Relaxed structures from a DFT study of interstitial H near the interface of h-BN on monolayer MoS2

They can include metastable forms and reference structures, such as a clean host or a free molecule. Learned potentials proposed many of the starting structures, and made any amorphous part.

A periodic cell (B126Mo26N126S52), relaxed in r2SCAN+rVV10:
330
Lattice="11.4384 0 0 0 19.8119 0 0 0 16.3476" pbc="T T T"
S 7.99 0.63 1.523
S 4.911 1.392 1.523
S 1.832 2.155 1.524
S 10.191 2.915 1.524
S 7.11 3.675 1.523
S 4.029 4.44 1.523
S 0.95 5.202 1.523
S 9.312 5.963 1.523
S 6.231 6.726 1.523
S 3.149 7.49 1.523
S 0.072 8.251 1.522
S 8.433 9.014 1.523
S 5.351 9.777 1.523
S 2.27 10.536 1.522
S 10.631 11.298 1.522
S 7.551 12.062 1.523
S 4.471 12.822 1.523
S 1.391 13.582 1.523
S 9.748 14.346 1.523
S 6.67 15.109 1.523
S 3.593 15.869 1.523
S 0.511 16.633 1.523
S 8.868 17.396 1.523
S 5.791 18.157 1.523
S 2.714 18.92 1.523
S 11.07 19.683 1.523
Mo 6.231 0.123 3.079
Mo 3.152 0.885 3.079
Mo 0.072 1.647 3.079
Mo 8.43 2.407 3.079
Mo 5.35 3.169 3.079
Mo 2.271 3.933 3.079
Mo 10.63 4.694 3.079
Mo 7.551 5.455 3.079
Mo 4.47 6.219 3.079
Mo 1.39 6.982 3.079
Mo 9.752 7.743 3.079
Mo 6.672 8.505 3.079
Mo 3.59 9.268 3.078
Mo 0.511 10.028 3.078
Mo 8.872 10.791 3.078
Mo 5.791 11.553 3.078
Mo 2.711 12.313 3.078
Mo 11.069 13.075 3.078
Mo 7.99 13.839 3.078
Mo 4.911 14.6 3.078
Mo 1.831 15.361 3.079
Mo 10.189 16.125 3.079
Mo 7.109 16.887 3.079
Mo 4.032 17.649 3.079
Mo 0.952 18.412 3.079
Mo 9.309 19.174 3.079
S 7.99 0.63 4.635
S 4.911 1.392 4.635
S 1.832 2.156 4.635
S 10.191 2.916 4.635
S 7.11 3.676 4.635
S 4.029 4.44 4.635
S 0.95 5.203 4.634
S 9.312 5.963 4.635
S 6.231 6.727 4.634
S 3.149 7.49 4.635
S 0.072 8.252 4.635
S 8.433 9.014 4.634
S 5.351 9.777 4.634
S 2.27 10.536 4.634
S 10.631 11.298 4.634
S 7.551 12.061 4.634
S 4.471 12.821 4.634
S 1.391 13.581 4.634
S 9.748 14.346 4.634
S 6.67 15.108 4.634
S 3.593 15.869 4.634
S 0.511 16.632 4.634
S 8.868 17.396 4.635
S 5.791 18.157 4.635
S 2.714 18.92 4.635
S 11.07 19.683 4.635
N 6.245 0.114 7.925
B 6.518 1.53 7.944
N 0.526 3.416 7.948
N 1.343 7.66 7.95
B 1.616 9.076 7.942
B 10.602 9.548 7.944
N 0.526 10.02 7.924
B 0.798 11.436 7.943
N 6.245 13.322 7.947
B 7.335 18.982 7.943
B 4.883 19.454 7.945
B 2.432 0.113 7.983
N 3.793 0.585 7.952
B 11.419 0.584 7.985
N 1.342 1.056 7.974
B 8.969 1.057 7.955
N 10.33 1.528 7.961
B 4.067 2.001 7.956
N 7.88 2.001 7.952
B 1.615 2.472 7.956
N 5.429 2.473 7.963
N 2.978 2.944 7.961
B 10.602 2.944 7.957
B 8.151 3.417 7.984
B 5.701 3.888 8.006
N 9.513 3.888 7.975
B 3.251 4.359 7.985
N 7.063 4.36 8.023
B 0.799 4.831 7.956
N 4.612 4.831 8.024
N 2.161 5.302 7.972
B 9.785 5.303 7.987
B 7.334 5.775 8.045
N 11.147 5.775 7.962
B 4.884 6.246 8.043
N 8.696 6.247 8.026
B 2.434 6.717 7.981
N 3.795 7.189 8.02
B 11.419 7.189 7.956
B 8.968 7.661 8.006
B 6.517 8.132 8.043
N 10.329 8.133 7.963
B 4.067 8.604 8.003
N 7.878 8.604 8.023
N 5.428 9.075 8.023
N 2.978 9.547 7.96
B 8.151 10.019 7.982
B 5.7 10.49 7.984
N 9.513 10.491 7.951
B 3.25 10.963 7.954
N 7.062 10.962 7.973
N 4.611 11.434 7.96
N 2.16 11.907 7.951
B 9.786 11.907 7.955
B 7.335 12.378 7.955
N 11.148 12.379 7.962
B 4.883 12.85 7.956
N 8.697 12.85 7.96
B 2.432 13.323 7.982
N 3.794 13.794 7.974
B 11.42 13.794 8.005
N 1.343 14.266 8.023
B 8.97 14.265 7.984
B 6.518 14.737 7.955
N 10.331 14.737 8.023
B 4.066 15.209 7.987
N 7.88 15.208 7.972
B 1.615 15.681 8.045
N 5.428 15.681 7.962
N 2.976 16.152 8.026
B 10.604 16.152 8.043
B 8.153 16.623 7.981
B 5.7 17.095 7.956
N 9.514 17.095 8.02
B 3.248 17.567 8.007
N 7.063 17.566 7.95
B 0.798 18.038 8.044
N 4.61 18.039 7.963
N 2.159 18.51 8.023
B 9.786 18.509 8.004
N 11.147 18.981 8.024
N 8.697 19.453 7.961
N 6.245 6.718 8.068
N 0.526 16.624 8.068
N 2.432 0.114 11.253
B 6.245 0.114 11.253
B 3.794 0.586 11.253
N 11.42 0.586 11.253
B 1.343 1.057 11.253
N 8.969 1.057 11.253
N 6.518 1.529 11.253
B 10.33 1.529 11.253
N 4.066 2.001 11.253
B 7.879 2.001 11.253
N 1.615 2.472 11.253
B 5.428 2.472 11.253
B 2.977 2.944 11.253
N 10.603 2.944 11.253
B 0.526 3.416 11.253
N 8.152 3.416 11.253
N 5.7 3.887 11.253
B 9.513 3.887 11.253
N 3.249 4.359 11.253
B 7.062 4.359 11.253
N 0.798 4.831 11.253
B 4.611 4.831 11.253
B 2.16 5.303 11.253
N 9.786 5.302 11.253
N 7.335 5.774 11.253
B 11.147 5.774 11.253
N 4.883 6.246 11.253
B 8.696 6.246 11.253
N 2.432 6.718 11.253
B 6.245 6.718 11.253
B 3.794 7.189 11.252
N 11.42 7.189 11.252
B 1.343 7.661 11.252
N 8.969 7.661 11.252
N 6.518 8.133 11.252
B 10.33 8.133 11.252
N 4.066 8.605 11.252
B 7.879 8.605 11.252
N 1.615 9.076 11.252
B 5.428 9.076 11.252
B 2.977 9.548 11.252
N 10.603 9.548 11.252
B 0.526 10.02 11.252
N 8.152 10.02 11.252
N 5.7 10.492 11.252
B 9.513 10.492 11.252
N 3.249 10.963 11.252
B 7.062 10.963 11.252
N 0.798 11.435 11.252
B 4.611 11.435 11.252
B 2.16 11.906 11.252
N 9.786 11.907 11.252
N 7.335 12.378 11.252
B 11.147 12.378 11.252
N 4.884 12.85 11.252
B 8.696 12.85 11.252
N 2.432 13.321 11.252
B 6.245 13.322 11.252
B 3.794 13.793 11.252
N 11.42 13.793 11.252
B 1.343 14.265 11.252
N 8.968 14.265 11.252
N 6.517 14.737 11.252
B 10.33 14.737 11.252
N 4.066 15.208 11.252
B 7.879 15.209 11.252
N 1.615 15.68 11.253
B 5.428 15.68 11.252
B 2.977 16.152 11.253
N 10.602 16.152 11.253
B 0.526 16.624 11.253
N 8.151 16.624 11.253
N 5.7 17.095 11.253
B 9.513 17.095 11.253
N 3.249 17.567 11.253
B 7.062 17.567 11.253
N 0.798 18.039 11.253
B 4.611 18.039 11.253
B 2.16 18.511 11.253
N 9.785 18.511 11.253
N 7.334 18.982 11.253
B 11.147 18.982 11.253
N 4.883 19.454 11.253
B 8.696 19.454 11.253
N 6.244 6.718 14.438
N 0.525 16.624 14.438
B 2.431 0.113 14.523
B 11.419 0.584 14.521
N 1.342 1.056 14.532
N 10.33 1.529 14.546
N 5.428 2.474 14.544
N 2.977 2.945 14.545
B 10.601 2.944 14.55
B 8.151 3.417 14.523
B 5.7 3.889 14.5
N 9.512 3.889 14.531
B 3.25 4.36 14.521
N 7.062 4.36 14.483
B 0.798 4.831 14.55
N 4.611 4.831 14.482
N 2.16 5.303 14.533
B 9.784 5.304 14.519
B 7.334 5.775 14.461
N 11.146 5.775 14.544
B 4.884 6.246 14.462
N 8.695 6.247 14.479
B 2.433 6.718 14.525
N 3.794 7.189 14.485
B 11.419 7.19 14.549
B 8.967 7.661 14.498
B 6.516 8.132 14.461
N 10.328 8.133 14.542
B 4.066 8.604 14.501
N 7.878 8.604 14.482
N 5.427 9.076 14.482
N 2.977 9.547 14.544
B 8.15 10.019 14.522
B 5.699 10.49 14.52
B 3.249 10.963 14.55
N 7.061 10.962 14.531
N 4.61 11.434 14.544
B 9.785 11.907 14.549
B 7.334 12.378 14.549
N 11.147 12.38 14.542
B 4.882 12.85 14.549
N 8.696 12.85 14.544
B 2.431 13.323 14.522
N 3.793 13.795 14.53
B 11.42 13.795 14.499
N 1.343 14.266 14.482
B 8.969 14.266 14.52
B 6.517 14.737 14.549
N 10.331 14.737 14.481
B 4.065 15.21 14.518
N 7.88 15.209 14.532
B 1.614 15.681 14.46
N 5.427 15.681 14.543
N 2.976 16.153 14.479
B 10.603 16.152 14.462
B 8.152 16.624 14.524
B 5.699 17.096 14.549
N 9.513 17.095 14.485
B 3.248 17.567 14.499
B 0.797 18.038 14.462
N 4.609 18.039 14.542
N 2.158 18.51 14.483
B 9.786 18.51 14.502
N 11.146 18.982 14.482
N 8.696 19.453 14.546
N 6.245 0.114 14.581
N 3.793 0.586 14.554
B 8.968 1.057 14.551
B 6.517 1.53 14.562
B 4.066 2.001 14.55
N 7.879 2.002 14.555
B 1.615 2.472 14.55
N 0.525 3.416 14.558
N 1.343 7.661 14.555
B 1.615 9.076 14.562
B 10.601 9.548 14.561
N 0.525 10.02 14.58
N 9.512 10.491 14.553
B 0.798 11.436 14.561
N 2.16 11.908 14.553
N 6.245 13.322 14.557
N 7.062 17.567 14.555
B 7.334 18.982 14.563
B 4.882 19.454 14.562

A periodic cell (B252HMo52N252S104, charge +1), relaxed in HSE06+D3(BJ):
661
Lattice="11.4385 19.8119 0 -11.4384 19.8119 0 0 0 16.3476" pbc="T T T"
S -1.205 2.996 1.55
S 0.993 5.282 1.55
S -2.084 6.043 1.55
S 3.192 7.568 1.549
S 0.114 8.329 1.548
S -2.964 9.093 1.548
S 5.396 9.854 1.549
S 2.315 10.611 1.545
S -0.767 11.372 1.543
S -3.849 12.138 1.546
S -6.927 12.9 1.549
S 4.519 12.897 1.544
S 1.436 13.652 1.537
S -1.653 14.418 1.538
S -4.733 15.187 1.545
S 6.716 15.187 1.546
S -7.807 15.949 1.549
S 3.644 15.948 1.537
S 0.553 16.713 1.517
S -2.537 17.479 1.537
S 8.912 17.476 1.548
S -5.611 18.238 1.546
S 5.838 18.239 1.543
S -8.685 19 1.549
S 2.763 19.006 1.537
S -0.329 19.771 1.537
S 11.113 19.763 1.55
S -3.411 20.526 1.544
S 8.034 20.524 1.548
S -6.487 21.285 1.548
S 4.957 21.288 1.545
S -9.565 22.048 1.55
S 1.876 22.054 1.544
S -1.206 22.813 1.546
S -4.286 23.569 1.548
S 7.155 23.569 1.549
S -7.367 24.331 1.55
S 4.073 24.335 1.549
S 0.993 25.098 1.549
S -2.084 25.857 1.55
S 0.114 28.144 1.55
S 5.392 29.668 1.55
S -3.842 31.951 1.549
S -1.646 34.236 1.55
S -5.164 26.618 1.55
S 6.274 26.62 1.55
S 3.191 27.384 1.55
S -2.962 28.905 1.55
S 2.312 30.428 1.55
S -0.765 31.189 1.55
S 1.433 33.473 1.55
S 0.553 36.524 1.55
Mo 0.114 1.727 3.083
Mo 2.313 4.013 3.083
Mo -0.766 4.774 3.083
Mo 1.433 7.061 3.082
Mo -1.644 7.823 3.082
Mo -4.724 8.587 3.082
Mo 3.634 9.346 3.081
Mo 0.555 10.108 3.079
Mo -2.525 10.871 3.079
Mo -5.606 11.633 3.081
Mo 5.836 11.631 3.08
Mo 2.755 12.391 3.074
Mo -0.327 13.154 3.071
Mo -3.409 13.918 3.075
Mo 8.033 13.918 3.081
Mo -6.487 14.679 3.081
Mo 4.955 14.678 3.074
Mo 1.875 15.44 3.059
Mo -1.209 16.205 3.059
Mo -4.29 16.967 3.075
Mo 7.152 16.967 3.079
Mo -7.366 17.729 3.081
Mo 4.076 17.729 3.07
Mo -10.445 18.492 3.083
Mo 0.995 18.493 3.059
Mo -2.088 19.255 3.071
Mo 9.351 19.254 3.082
Mo -5.167 20.014 3.079
Mo 6.273 20.015 3.078
Mo -8.244 20.777 3.082
Mo 3.196 20.779 3.074
Mo 0.115 21.541 3.074
Mo -2.965 22.299 3.079
Mo 8.473 22.3 3.082
Mo -6.045 23.061 3.082
Mo 5.393 23.063 3.081
Mo 2.314 23.827 3.08
Mo -0.765 24.587 3.081
Mo -3.844 25.347 3.082
Mo 7.594 25.348 3.083
Mo -6.925 26.11 3.083
Mo 4.512 26.113 3.083
Mo 1.433 26.875 3.083
Mo -1.644 27.635 3.083
Mo -4.723 28.397 3.083
Mo 3.632 29.16 3.084
Mo 0.554 29.92 3.084
Mo -2.523 30.682 3.083
Mo 2.753 32.205 3.083
Mo -0.327 32.966 3.084
Mo 1.873 35.253 3.083
Mo -1.208 36.016 3.083
S -1.205 2.996 4.616
S 0.993 5.283 4.616
S -2.083 6.044 4.615
S 3.192 7.57 4.615
S 0.115 8.333 4.615
S -2.962 9.096 4.614
S 5.394 9.856 4.615
S 2.314 10.618 4.612
S -0.764 11.381 4.609
S -3.844 12.144 4.611
S -6.925 12.902 4.615
S 4.514 12.902 4.609
S 1.435 13.666 4.6
S -1.646 14.43 4.6
S -4.726 15.189 4.61
S 6.709 15.188 4.611
S -7.804 15.949 4.615
S 3.63 15.949 4.599
S 0.554 16.712 4.587
S -2.525 17.473 4.6
S 8.908 17.476 4.614
S -5.605 18.236 4.612
S 5.83 18.237 4.609
S -8.683 19 4.615
S 2.752 18.998 4.6
S -0.323 19.759 4.6
S 11.112 19.763 4.616
S -3.404 20.52 4.61
S 8.03 20.522 4.614
S -6.484 21.282 4.615
S 4.952 21.284 4.611
S -9.564 22.047 4.616
S 1.874 22.047 4.609
S -1.204 22.806 4.611
S -4.284 23.566 4.614
S 7.153 23.568 4.615
S -7.366 24.331 4.615
S 4.072 24.332 4.614
S 0.993 25.095 4.615
S -2.083 25.855 4.616
S -5.164 26.618 4.615
S 6.274 26.62 4.615
S 3.191 27.383 4.617
S 0.114 28.143 4.617
S -2.962 28.906 4.617
S 5.394 29.67 4.616
S 2.313 30.429 4.618
S -0.766 31.189 4.618
S -3.845 31.953 4.615
S 1.433 33.473 4.617
S -1.649 34.237 4.616
S 0.553 36.524 4.616
B -0.035 0.654 7.923
B -0.852 3.014 7.893
N 0.51 3.485 7.885
N -1.941 3.958 7.912
B 0.783 4.901 7.895
B -1.669 5.373 7.923
N 2.146 5.372 7.917
N -0.307 5.844 7.9
B 2.418 6.787 7.927
B -0.035 7.259 7.897
B -2.487 7.731 7.943
N 1.328 7.73 7.897
N -1.125 8.203 7.903
B 4.051 8.673 7.948
B 1.6 9.145 7.889
B -0.852 9.617 7.885
N 2.962 9.616 7.906
B -3.304 10.088 7.917
N 0.511 10.089 7.871
B -5.755 10.56 7.921
N -1.941 10.561 7.89
B 5.685 10.559 7.921
N -4.393 11.032 7.907
B 3.234 11.032 7.894
B 0.783 11.504 7.884
N 4.596 11.504 7.896
B -1.668 11.976 7.892
N 2.145 11.977 7.89
B -4.12 12.447 7.888
N -0.306 12.449 7.9
B -6.572 12.92 7.891
N -2.757 12.92 7.895
B 4.868 12.919 7.886
N -5.209 13.391 7.881
B 2.417 13.392 7.911
N 6.23 13.391 7.881
N -7.661 13.864 7.911
B -0.034 13.863 7.934
N 3.778 13.864 7.902
B -2.485 14.334 7.916
N 1.328 14.336 7.949
B -4.937 14.806 7.888
B 6.503 14.806 7.889
B -7.389 15.279 7.921
N -3.574 15.278 7.907
B 4.051 15.279 7.909
N 7.865 15.278 7.914
N -6.027 15.75 7.896
N 5.412 15.75 7.891
N 2.961 16.222 7.945
B -3.303 16.693 7.914
B 8.137 16.693 7.923
B -5.755 17.165 7.892
B 5.685 17.165 7.889
B -8.207 17.637 7.942
N -4.391 17.636 7.889
B 3.233 17.637 7.926
N 7.047 17.636 7.892
N -6.844 18.108 7.901
N 4.594 18.108 7.893
B -1.669 18.58 7.932
N 2.143 18.58 7.942
B 9.77 18.579 7.948
B -4.12 19.052 7.883
N -0.307 19.051 7.947
B 7.32 19.052 7.887
B -6.572 19.523 7.885
N -2.757 19.522 7.898
B 4.868 19.524 7.879
N 8.681 19.523 7.907
B -9.023 19.994 7.92
N -5.209 19.995 7.87
B 2.416 19.996 7.906
N 6.23 19.995 7.869
N -7.661 20.467 7.893
B -0.035 20.467 7.908
N 3.778 20.467 7.885
N -10.112 20.938 7.91
B -2.486 20.939 7.89
N 1.327 20.938 7.899
B 8.953 20.939 7.899
B -4.937 21.411 7.888
N -1.124 21.41 7.891
B 6.502 21.412 7.889
N 10.314 21.41 7.9
B -7.388 21.882 7.899
N -3.575 21.883 7.893
B 4.052 21.883 7.894
N 7.864 21.883 7.897
B -9.839 22.353 7.894
N -6.025 22.355 7.909
B 1.6 22.355 7.886
N 5.413 22.355 7.907
N -8.476 22.826 7.904
B -0.852 22.827 7.886
N 2.962 22.826 7.898
B -3.303 23.299 7.92
N 0.51 23.298 7.88
B 8.136 23.299 7.924
B -5.753 23.77 7.95
N -1.941 23.77 7.908
B 5.686 23.771 7.949
B -8.203 24.241 7.929
B 3.235 24.242 7.926
B 0.783 24.714 7.893
B -1.669 25.186 7.921
N 2.146 25.184 7.916
N -0.307 25.656 7.899
B 2.418 26.599 7.927
B -0.034 27.071 7.898
B -2.486 27.543 7.944
N 1.328 27.542 7.899
N -1.125 28.014 7.905
B 4.051 28.485 7.95
B 1.6 28.958 7.893
B -0.852 29.429 7.89
N 2.962 29.429 7.91
B -3.303 29.9 7.921
N 0.51 29.901 7.876
N -1.941 30.373 7.895
N -4.392 30.844 7.91
B 3.233 30.844 7.901
B 0.783 31.317 7.894
N 4.595 31.316 7.9
B -1.668 31.788 7.901
N 2.144 31.789 7.899
B -4.119 32.259 7.891
N -0.306 32.261 7.912
N -2.757 32.732 7.903
B 2.416 33.204 7.925
B -2.484 34.147 7.927
N -2.759 6.317 7.961
N 3.779 7.258 7.966
N -3.576 8.674 7.958
N -1.123 14.807 7.954
B 1.6 15.75 7.962
N -8.478 16.222 7.961
B -0.852 16.221 7.966
N 0.51 16.693 7.989
N -1.94 17.164 7.951
N 9.498 17.164 7.965
B 0.782 18.109 7.96
N -9.295 18.58 7.958
N -4.392 24.242 7.963
N 7.047 24.242 7.964
N -6.842 24.713 7.969
N 4.596 24.713 7.968
B -4.12 25.657 7.982
B 7.319 25.657 7.983
B -6.57 26.127 7.987
N -2.759 26.128 7.961
B 4.869 26.128 7.987
N -5.209 26.599 8.007
N 6.229 26.6 8.007
N 3.779 27.07 7.967
B -4.937 28.014 7.982
B 6.501 28.014 7.981
N -3.576 28.486 7.96
N -6.026 28.957 7.963
N 5.412 28.957 7.963
B -0.034 33.676 7.952
N 1.327 34.148 7.966
N -1.123 34.619 7.969
B 1.599 35.562 7.983
B -0.851 36.033 7.986
N 0.51 36.505 8.007
B 0.782 37.92 7.981
N -0.307 38.863 7.963
B 0.511 16.693 11.138
N 0.783 11.504 11.25
N -1.668 11.976 11.249
B 2.145 11.973 11.246
B -0.307 12.443 11.24
B -2.759 12.917 11.246
N 2.417 13.392 11.239
N -0.034 13.862 11.227
B 3.781 13.862 11.24
N -2.484 14.335 11.239
B 1.328 14.329 11.214
B -1.126 14.801 11.213
B -3.576 15.277 11.24
N 4.051 15.279 11.238
N 1.599 15.751 11.201
B 5.416 15.75 11.245
N -0.849 16.222 11.201
B 2.968 16.222 11.213
N -3.302 16.694 11.239
B -1.946 17.168 11.213
N 5.686 17.165 11.248
B -4.394 17.638 11.245
N 3.235 17.637 11.226
N 0.783 18.107 11.201
B 4.601 18.11 11.238
N -1.668 18.581 11.226
B 2.15 18.583 11.212
N -4.119 19.053 11.248
B -0.31 19.057 11.212
B -2.761 19.527 11.239
N 4.869 19.524 11.248
N 2.417 19.995 11.237
N -0.034 20.467 11.237
B 3.782 20.469 11.244
N -2.485 20.939 11.248
B 1.328 20.941 11.238
B -1.125 21.413 11.244
N -0.033 0.655 11.254
N -0.851 3.014 11.254
B 0.511 3.485 11.254
B -1.94 3.957 11.254
N 0.783 4.9 11.255
N -1.668 5.372 11.255
B 2.144 5.372 11.254
B -0.306 5.843 11.254
B -2.757 6.315 11.254
N 2.417 6.787 11.255
N -0.034 7.259 11.255
B 3.778 7.259 11.255
N -2.485 7.73 11.255
B 1.327 7.729 11.254
B -1.124 8.201 11.254
B -3.575 8.673 11.254
N 4.051 8.675 11.255
N 1.6 9.146 11.255
N -0.851 9.617 11.254
B 2.962 9.616 11.254
N -3.302 10.089 11.255
B 0.51 10.086 11.252
N -5.753 10.561 11.256
B -1.941 10.558 11.252
N 5.685 10.562 11.256
B -4.392 11.031 11.254
N 3.234 11.033 11.254
B 4.596 11.504 11.253
N -4.118 12.448 11.254
N -6.569 12.92 11.256
N 4.868 12.921 11.252
B -5.209 13.39 11.253
B 6.231 13.391 11.252
B -7.659 13.863 11.255
N -4.935 14.807 11.252
N 6.502 14.807 11.253
N -7.386 15.278 11.256
B 7.866 15.279 11.253
B -6.026 15.75 11.252
B -8.476 16.222 11.255
N 8.137 16.694 11.254
N -5.752 17.166 11.253
B 9.5 17.165 11.253
N -8.203 17.637 11.255
B 7.05 17.637 11.251
B -6.843 18.11 11.253
B -9.293 18.581 11.254
N 9.771 18.58 11.254
N 7.32 19.052 11.253
N -6.57 19.524 11.254
B 8.683 19.524 11.253
N -9.021 19.996 11.254
B -5.21 19.997 11.251
B 6.233 19.996 11.251
B -7.66 20.468 11.254
B -10.11 20.939 11.254
N 8.954 20.939 11.254
N -4.936 21.411 11.253
N 6.503 21.41 11.254
B 10.316 21.411 11.254
N -7.387 21.883 11.254
B -3.576 21.884 11.251
N 4.051 21.881 11.252
B 7.866 21.882 11.253
N -9.838 22.354 11.254
B -6.027 22.355 11.253
N 1.6 22.353 11.251
B 5.415 22.354 11.253
B -8.477 22.826 11.254
N -0.851 22.825 11.252
B 2.963 22.826 11.251
N -3.302 23.298 11.254
B 0.51 23.298 11.251
N 8.137 23.297 11.254
N -5.753 23.769 11.254
B -1.941 23.77 11.253
N 5.685 23.768 11.255
N -8.205 24.241 11.255
B -4.392 24.242 11.254
N 3.234 24.24 11.255
B 7.048 24.24 11.254
B -6.843 24.713 11.254
N 0.783 24.712 11.255
B 4.596 24.712 11.254
N -1.668 25.184 11.255
B 2.145 25.184 11.254
N -4.119 25.656 11.255
B -0.307 25.656 11.254
N 7.32 25.655 11.255
N -6.571 26.128 11.255
B -2.758 26.128 11.254
N 4.868 26.127 11.255
B -5.209 26.6 11.254
N 2.417 26.599 11.255
B 6.23 26.598 11.254
N -0.034 27.071 11.255
B 3.779 27.07 11.255
N -2.485 27.543 11.255
B 1.328 27.543 11.255
N -4.936 28.015 11.255
B -1.124 28.015 11.255
N 6.502 28.014 11.255
B -3.575 28.487 11.255
N 4.051 28.486 11.255
B -6.026 28.958 11.255
N 1.6 28.958 11.255
B 5.413 28.957 11.255
N -0.851 29.43 11.255
B 2.962 29.429 11.255
N -3.302 29.902 11.256
B 0.511 29.901 11.255
B -1.94 30.373 11.255
B -4.391 30.845 11.255
N 3.235 30.844 11.256
N 0.784 31.316 11.256
B 4.596 31.316 11.255
N -1.668 31.789 11.256
B 2.145 31.788 11.255
N -4.119 32.261 11.256
B -0.306 32.26 11.255
B -2.756 32.732 11.255
N 2.418 33.203 11.256
N -0.033 33.675 11.255
N -2.485 34.147 11.255
B 1.329 34.147 11.255
B -1.122 34.619 11.255
N 1.601 35.562 11.255
N -0.85 36.034 11.255
B 0.512 36.506 11.254
N 0.784 37.921 11.254
B -0.305 38.864 11.253
H 0.515 16.697 13.223
N 0.513 16.695 14.258
N -2.756 6.32 14.547
N 3.782 7.258 14.542
N -3.573 8.677 14.549
B 1.652 15.709 14.513
N -8.479 16.223 14.549
B -0.911 16.201 14.508
N 9.498 17.165 14.541
B 0.797 18.174 14.514
N -9.296 18.581 14.55
N -4.389 24.242 14.543
N 7.049 24.245 14.544
N -6.839 24.712 14.54
N 4.599 24.717 14.541
B -4.117 25.657 14.525
B 7.321 25.66 14.525
B -6.567 26.127 14.522
N -2.756 26.129 14.548
B 4.871 26.132 14.522
N -5.206 26.599 14.502
N 6.232 26.603 14.502
N 3.782 27.073 14.543
B -4.933 28.013 14.527
B 6.503 28.017 14.527
N -6.023 28.956 14.547
N 5.414 28.959 14.546
N 1.328 34.149 14.545
N -1.122 34.619 14.54
B 1.598 35.563 14.526
B -0.85 36.034 14.522
N 0.51 36.506 14.502
B 0.781 37.921 14.527
N -0.307 38.864 14.545
B -0.034 0.655 14.586
B -0.85 3.016 14.617
N 0.512 3.487 14.625
N -1.94 3.96 14.598
B 0.785 4.902 14.615
B -1.667 5.376 14.586
N 2.148 5.373 14.592
N -0.305 5.847 14.609
B 2.421 6.787 14.582
B -0.032 7.26 14.61
B -2.484 7.733 14.564
N 1.331 7.732 14.611
N -1.122 8.206 14.604
B 4.056 8.671 14.561
B 1.604 9.145 14.618
B -0.85 9.618 14.62
N 2.966 9.616 14.602
B -3.303 10.09 14.589
N 0.514 10.092 14.636
B -5.755 10.56 14.588
N -1.939 10.565 14.616
B 5.69 10.556 14.59
N -4.392 11.033 14.602
B 3.241 11.027 14.618
B 0.788 11.502 14.626
N 4.6 11.502 14.617
B -1.67 11.975 14.618
N 2.15 11.975 14.627
B -4.125 12.445 14.625
N -0.303 12.454 14.608
B -6.575 12.919 14.621
N -2.758 12.92 14.621
B 4.877 12.913 14.631
N -5.21 13.392 14.633
B 2.431 13.379 14.612
N 6.234 13.39 14.633
N -7.661 13.865 14.601
B -0.034 13.855 14.572
N 3.783 13.862 14.621
B -2.5 14.328 14.607
N 1.334 14.334 14.564
B -4.945 14.805 14.629
N -1.126 14.807 14.559
B 6.511 14.804 14.624
B -7.393 15.279 14.591
N -3.576 15.278 14.615
B 4.068 15.27 14.613
N 7.867 15.278 14.595
N 5.417 15.749 14.624
N -6.029 15.751 14.617
N 2.966 16.22 14.566
B -3.319 16.69 14.608
B 8.14 16.693 14.582
B -5.761 17.165 14.62
N -1.943 17.163 14.561
B 5.691 17.165 14.619
B -8.209 17.637 14.566
N -4.393 17.636 14.626
B 3.244 17.642 14.577
N 7.047 17.637 14.611
N -6.845 18.109 14.607
N 4.593 18.109 14.612
B -1.674 18.587 14.572
N 2.146 18.587 14.568
B 9.771 18.58 14.558
B -4.123 19.052 14.626
N -0.304 19.057 14.564
B 7.322 19.053 14.616
B -6.572 19.524 14.621
N -2.753 19.521 14.609
B 4.872 19.53 14.627
N 8.681 19.524 14.597
B -9.023 19.995 14.588
N -5.206 19.995 14.636
B 2.424 20.015 14.613
N 6.229 19.997 14.634
N -7.659 20.467 14.614
B -0.032 20.486 14.612
N 3.781 20.472 14.628
N -10.111 20.939 14.599
B -2.484 20.944 14.618
N 1.33 20.944 14.621
B 8.954 20.941 14.608
B -4.935 21.412 14.616
N -1.122 21.414 14.625
B 6.505 21.415 14.616
N 10.315 21.411 14.608
B -7.386 21.883 14.607
N -3.571 21.883 14.612
B 4.056 21.892 14.616
N 7.865 21.885 14.61
B -9.837 22.354 14.616
N -6.022 22.354 14.597
B 1.604 22.366 14.629
N 5.416 22.359 14.6
N -8.474 22.826 14.605
B -0.849 22.835 14.626
N 2.965 22.831 14.613
B -3.301 23.301 14.586
N 0.513 23.302 14.633
B 8.138 23.302 14.584
B -5.751 23.77 14.557
N -1.939 23.773 14.6
B 5.689 23.776 14.558
B -8.201 24.241 14.58
B 3.239 24.248 14.583
B 0.786 24.72 14.618
B -1.667 25.189 14.588
N 2.148 25.188 14.595
N -0.305 25.659 14.611
B 2.421 26.603 14.583
B -0.032 27.074 14.612
B -2.483 27.544 14.566
N 1.33 27.544 14.612
N -1.123 28.016 14.606
N -3.573 28.486 14.55
B 4.053 28.488 14.561
B 1.602 28.96 14.618
B -0.849 29.43 14.621
N 2.964 29.43 14.601
B -3.299 29.899 14.59
N 0.512 29.903 14.635
N -1.939 30.373 14.616
N -4.389 30.843 14.602
B 3.233 30.845 14.611
B 0.784 31.318 14.618
N 4.596 31.317 14.611
B -1.665 31.788 14.61
N 2.145 31.79 14.612
B -4.113 32.257 14.62
N -0.305 32.262 14.6
N -2.754 32.732 14.608
B 2.415 33.205 14.586
B -0.033 33.676 14.559
B -2.48 34.146 14.582
